Relaxed structures: InAs/In0.25Al0.75As0.375Sb0.625 on InP(110)

Each layer is strained to the substrate's lattice, and an alloy is one quasirandom cell.

Bulk In0.25Al0.75As0.375Sb0.625, strained in its (110) plane (12 Al, 6 As, 4 In and 10 Sb atoms), relaxed in r2SCAN+rVV10:
32
Lattice="8.3226 0 0 0 11.77 0 0 0 8.7627" pbc="T T T"
As 2.045 4.247 0.987
Sb 2.047 10.412 1.018
Al 8.192 0.144 1.081
As 6.284 4.136 1.095
In 4.199 5.696 1.053
In 8.29 5.767 1.056
As 6.295 10.335 1.09
Al 4.304 11.744 1.067
In 1.974 2.915 3.218
Al 6.257 8.976 3.173
Sb 4.269 1.421 3.26
As 8.186 1.4 3.271
Al 6.345 2.991 3.302
Sb 4.286 7.267 3.33
Sb 8.206 7.28 3.337
In 2.079 8.884 3.319
Al 4.197 0.093 5.505
Al 8.259 0.249 5.496
As 6.287 4.28 5.492
Al 4.334 5.78 5.505
Al 8.174 5.825 5.5
Sb 6.275 10.324 5.478
Sb 2.064 4.413 5.574
Sb 2.028 10.464 5.568
Sb 4.217 7.377 7.609
Sb 8.269 7.381 7.601
Al 2.069 8.872 7.647
Sb 4.199 1.517 7.697
As 8.261 1.484 7.69
Al 1.954 2.88 7.747
Al 6.348 2.998 7.662
Al 6.257 8.999 7.777

A superlattice of the two layers (24 Al, 44 As, 40 In and 20 Sb atoms), relaxed in r2SCAN:
128
Lattice="8.3226 0 0 0 11.77 0 0 0 35.2001" pbc="T T T"
In 8.318 0.055 0.974
As 6.264 4.28 1.014
As 2.057 4.265 1.077
In 4.158 5.8 1.112
As 2.058 10.223 1.057
As 6.258 10.239 1.062
In 4.158 11.751 1.131
In 0.001 5.836 1.197
In 6.246 2.884 3.249
As 0.002 1.345 3.268
As 4.158 1.359 3.346
In 2.075 2.891 3.307
As 4.156 7.249 3.293
In 2.077 8.807 3.275
In 6.243 8.793 3.267
As 0.003 7.263 3.364
As 2.083 4.309 5.511
As 6.238 4.297 5.473
In 8.317 5.837 5.549
In 4.165 5.854 5.514
As 2.085 10.191 5.499
As 6.238 10.179 5.499
In 4.166 11.728 5.547
In 8.318 11.72 5.497
As 4.164 1.366 7.746
As 8.319 1.354 7.719
In 2.078 2.896 7.72
In 6.244 2.905 7.702
As 4.164 7.248 7.729
As 8.319 7.252 7.741
In 2.08 8.786 7.709
In 6.242 8.794 7.724
As 2.079 4.3 9.933
As 6.244 4.293 9.931
In 4.164 5.836 9.936
In 8.32 5.837 9.935
As 2.079 10.201 9.913
As 6.245 10.192 9.944
In 4.165 11.733 9.955
In 8.32 11.743 9.958
As 0.005 7.242 12.136
As 4.158 7.24 12.148
In 2.081 8.791 12.114
As 0.005 1.366 12.19
As 4.159 1.377 12.156
In 2.079 2.917 12.157
In 6.246 2.904 12.16
In 6.243 8.778 12.154
In 0 5.83 14.333
As 2.086 10.203 14.313
As 2.087 4.286 14.392
As 6.239 4.297 14.387
In 4.165 5.852 14.372
As 6.24 10.207 14.354
In 0.001 11.734 14.421
In 4.165 11.743 14.361
As 8.297 7.304 16.484
In 2.078 8.803 16.517
As 4.191 1.326 16.607
In 2.074 2.839 16.591
In 6.252 2.893 16.606
As 4.191 7.296 16.557
In 6.249 8.879 16.607
As 8.296 1.312 16.701
In 8.29 5.859 18.632
Al 4.296 0.038 18.678
As 2.069 4.37 18.688
In 4.206 5.823 18.713
As 6.265 10.375 18.809
Sb 2.062 10.454 18.753
Al 8.191 0.124 18.864
As 6.271 4.255 18.858
Sb 4.271 1.49 20.885
In 1.979 2.995 20.896
Al 6.249 9.049 20.889
As 8.187 1.48 20.983
Al 6.339 3.068 21.027
Sb 4.293 7.337 21.029
Sb 8.196 7.34 20.96
In 2.079 8.928 21.049
Al 4.195 0.17 23.147
Al 8.175 5.897 23.145
Al 8.265 0.331 23.197
As 6.29 4.35 23.204
Al 4.332 5.836 23.188
Sb 6.28 10.41 23.177
Sb 2.06 4.481 23.258
Sb 2.028 10.541 23.274
Sb 4.215 7.447 25.281
Sb 8.269 7.449 25.259
Al 2.068 8.941 25.349
Sb 4.197 1.585 25.355
As 8.266 1.563 25.38
Al 1.957 2.957 25.433
Al 6.347 3.066 25.362
Al 6.256 9.065 25.459
As 2.047 4.32 27.436
Al 4.298 0.04 27.49
Al 8.195 0.204 27.507
As 6.282 4.224 27.54
In 4.193 5.777 27.496
In 8.296 5.85 27.499
As 6.292 10.408 27.524
Sb 2.045 10.468 27.494
Al 6.256 9.065 29.612
Sb 4.274 1.471 29.695
As 8.183 1.467 29.675
In 1.98 2.968 29.657
Al 6.341 3.056 29.728
Sb 4.29 7.356 29.771
Sb 8.199 7.364 29.789
In 2.077 8.963 29.822
Al 4.2 0.147 31.947
Al 8.268 0.324 31.883
As 6.286 4.363 31.899
Al 4.33 5.85 31.926
Sb 6.288 10.386 31.929
Sb 2.063 4.506 31.982
Al 8.175 5.908 31.957
Sb 2.025 10.532 32.087
As 8.29 1.623 34.003
Sb 4.183 7.411 34.049
Sb 4.179 1.632 34.097
Al 6.345 3.093 34.061
Sb 8.298 7.403 34.113
Al 1.963 3.018 34.174
Al 2.07 8.945 34.185
Al 6.248 8.982 34.186
